Relaxed surfaces of RbAgCdTe2 (Cccm)

Miller indices refer to the conventional cell with roughly a = 6.3 Å, b = 15.1 Å, c = 6.3 Å. A slab's termination, or an adsorbate's site, needn't be the most stable one. Unless it was free, the lattice is the bulk crystal's, which may come from another functional.

A (010) slab (4 Ag, 4 Cd, 4 Rb and 8 Te atoms), relaxed in r2SCAN+rVV10:
20
Lattice="6.3021 0 0 0 6.5601 0 0 0 31.2831" pbc="T T F"
Rb 4.712 0 8.554
Te 4.762 3.28 9.978
Te 1.586 0 10.061
Cd 0.034 1.676 11.786
Ag 3.135 1.752 11.807
Ag 3.135 4.808 11.807
Cd 0.034 4.884 11.786
Te 4.731 0 13.502
Te 1.529 3.28 13.652
Rb 1.55 0 15.616
Rb 4.701 3.28 15.667
Te 4.68 0 17.631
Te 1.58 3.28 17.781
Ag 6.286 1.528 19.476
Cd 3.186 1.604 19.497
Cd 3.186 4.956 19.497
Ag 6.286 5.032 19.476
Te 4.737 3.28 21.222
Te 1.611 0 21.305
Rb 1.561 3.28 22.729

A (010) slab (4 Ag, 4 Cd, 4 Rb and 8 Te atoms), relaxed in r2SCAN+rVV10 with the first 8 atoms held:
20
Lattice="6.3021 0 0 0 6.5601 0 0 0 29.2215" pbc="T T F"
Rb 4.727 0 13.58
Rb 1.576 3.28 13.58
Te 1.557 0 15.642
Te 4.745 3.28 15.642
Cd 0 1.64 17.426
Ag 3.151 1.64 17.426
Cd 0 4.92 17.426
Ag 3.151 4.92 17.426
Te 4.804 0 8.244
Te 1.498 3.28 8.244
Cd 3.151 1.64 9.831
Cd 3.151 4.92 9.831
Ag 0 1.64 10.009
Ag 0 4.92 10.009
Te 1.627 0 11.787
Te 4.675 3.28 11.787
Te 4.734 0 19.308
Te 1.568 3.28 19.308
Rb 1.597 0 20.871
Rb 4.705 3.28 20.871

A (131) slab (8 Ag, 8 Cd, 8 Rb and 16 Te atoms), relaxed in r2SCAN+rVV10:
40
Lattice="9.0968 0 0 -2.5478 10.2778 0 0 0 27.8039" pbc="T T F"
Cd 0.876 2.275 8.317
Te -1.477 9.739 8.281
Te 3.125 9.586 8.45
Ag 5.671 2.099 8.611
Te 3.281 3.552 8.881
Rb 5.479 6.696 8.897
Te 7.798 3.744 9.011
Rb 0.916 6.712 8.96
Cd 3.347 0.656 9.55
Ag 7.933 0.59 9.75
Ag -1.428 9.565 11.202
Cd 3.149 9.487 11.331
Te 3.27 6.649 11.893
Te -1.316 6.731 11.863
Rb 1.095 3.611 12.131
Rb 5.638 3.628 12.182
Te 3.422 0.6 12.443
Te 7.948 0.553 12.595
Ag 0.993 8.059 13.029
Cd 5.517 8.013 13.079
Cd -1.151 6.513 14.724
Ag 3.373 6.468 14.775
Te 8.063 3.696 15.209
Te 3.492 3.649 15.361
Rb 1.276 0.621 15.622
Rb 5.819 0.638 15.673
Te 5.682 7.795 15.941
Te 1.096 7.878 15.911
Cd 1.217 5.039 16.473
Ag 5.794 4.961 16.602
Ag 8.077 3.659 18.054
Cd 3.567 3.593 18.254
Te 8.212 0.505 18.793
Rb 3.45 7.814 18.844
Te 3.633 0.697 18.923
Rb -1.113 7.831 18.907
Ag 1.243 2.15 19.193
Te 1.241 4.94 19.354
Cd 6.038 1.974 19.487
Te 5.843 4.788 19.523

A (111) slab (6 Ag, 6 Cd, 6 Rb and 12 Te atoms), relaxed in r2SCAN+rVV10:
30
Lattice="8.312 0 0 -2.3891 8.7774 0 0 0 27.8331" pbc="T T F"
Te 4.684 7.354 7.819
Te 6.082 2.887 7.934
Cd 6.518 5.526 8.574
Ag 7.797 0.944 8.943
Rb 4.218 0.032 9.58
Rb 3.033 4.369 9.565
Cd 7.102 3.179 10.629
Ag 5.754 7.479 10.645
Te -0.111 5.856 10.893
Te 1.112 1.434 11.162
Te 4.922 2.483 12.417
Te 3.613 6.858 12.394
Ag 5.996 5.193 12.659
Cd 7.151 0.712 12.792
Rb 1.767 3.875 13.917
Rb 0.572 8.263 13.917
Cd 4.695 7.037 15.041
Ag 5.85 2.556 15.175
Te -0.079 0.891 15.439
Te -1.389 5.266 15.416
Te 2.422 6.315 16.671
Te 3.645 1.893 16.94
Ag 6.092 0.27 17.188
Cd 4.743 4.57 17.205
Rb 0.5 3.38 18.268
Rb -0.684 7.717 18.253
Ag 4.049 6.805 18.89
Cd 5.328 2.223 19.259
Te 5.764 4.862 19.899
Te 7.162 0.395 20.014

A (041) slab (16 Ag, 16 Cd, 16 Rb and 32 Te atoms), relaxed in r2SCAN+rVV10:
80
Lattice="12.6042 0 0 -3.1511 15.2085 0 0 0 29.1708" pbc="T T F"
Te 4.822 1.486 7.947
Te 11.129 1.549 8.068
Rb 11.074 5.132 8.116
Cd 3.071 14.518 9.067
Cd 9.349 14.51 9.128
Te 7.825 12.267 9.238
Te 1.587 12.241 9.3
Ag 0.203 14.688 9.403
Ag 6.457 14.699 9.451
Te 1.719 4.681 9.616
Te 7.853 4.742 9.561
Rb 1.736 8.57 9.812
Rb 7.888 8.594 9.871
Cd 6.239 2.472 10.174
Ag 3.27 2.302 10.258
Cd 0.068 2.423 10.304
Ag 9.488 2.433 10.353
Te -1.493 7.589 11.149
Te 1.498 0.114 11.305
Te 7.757 0.22 11.294
Te 4.79 7.681 11.343
Rb -1.583 11.573 11.323
Rb 4.743 11.605 11.38
Ag 9.457 5.238 11.895
Cd 0.118 5.257 11.93
Cd 6.313 5.271 11.925
Ag 3.205 5.335 12.028
Te 4.744 2.99 12.684
Te 11.103 3.014 12.715
Te 1.523 10.482 13.052
Rb 1.548 14.249 13.062
Rb 7.834 14.263 13.059
Te 7.933 10.482 13.162
Ag 9.53 8.065 13.542
Cd -0.055 8.167 13.632
Ag 3.217 8.233 13.726
Cd 6.319 8.17 13.725
Te 7.885 5.827 14.285
Te 1.556 5.909 14.34
Rb 1.593 1.939 14.593
Rb 7.86 1.951 14.577
Te 4.746 13.19 14.831
Te -1.583 13.271 14.885
Cd -0.017 10.929 15.446
Ag 3.085 10.865 15.445
Cd 6.357 10.932 15.539
Ag 9.376 11.034 15.629
Te -1.631 8.616 16.009
Rb 4.754 4.849 16.108
Rb 11.072 4.835 16.112
Te 4.779 8.616 16.119
Te 4.709 0.9 16.486
Te 10.955 0.876 16.456
Ag 3.097 13.764 17.142
Cd -0.011 13.827 17.245
Cd 6.185 13.841 17.241
Ag 9.449 13.861 17.276
Rb 1.559 7.493 17.791
Rb 7.885 7.525 17.847
Te 1.512 11.417 17.828
Te 1.696 3.67 17.877
Te 7.955 3.776 17.866
Te 7.795 11.509 18.022
Ag -0.034 1.456 18.818
Cd 9.385 1.467 18.867
Ag 6.184 1.588 18.912
Cd 3.214 1.418 18.997
Rb -1.586 10.505 19.299
Rb 4.566 10.528 19.358
Te -1.55 14.356 19.61
Te 4.583 14.418 19.555
Ag -0.154 4.4 19.72
Ag 6.099 4.411 19.768
Te 11.082 6.831 19.933
Te 4.716 6.858 19.871
Cd 9.557 4.588 20.043
Cd 3.231 4.581 20.104
Te 10.929 2.341 21.102
Rb 7.832 13.966 21.054
Te 4.631 2.404 21.224
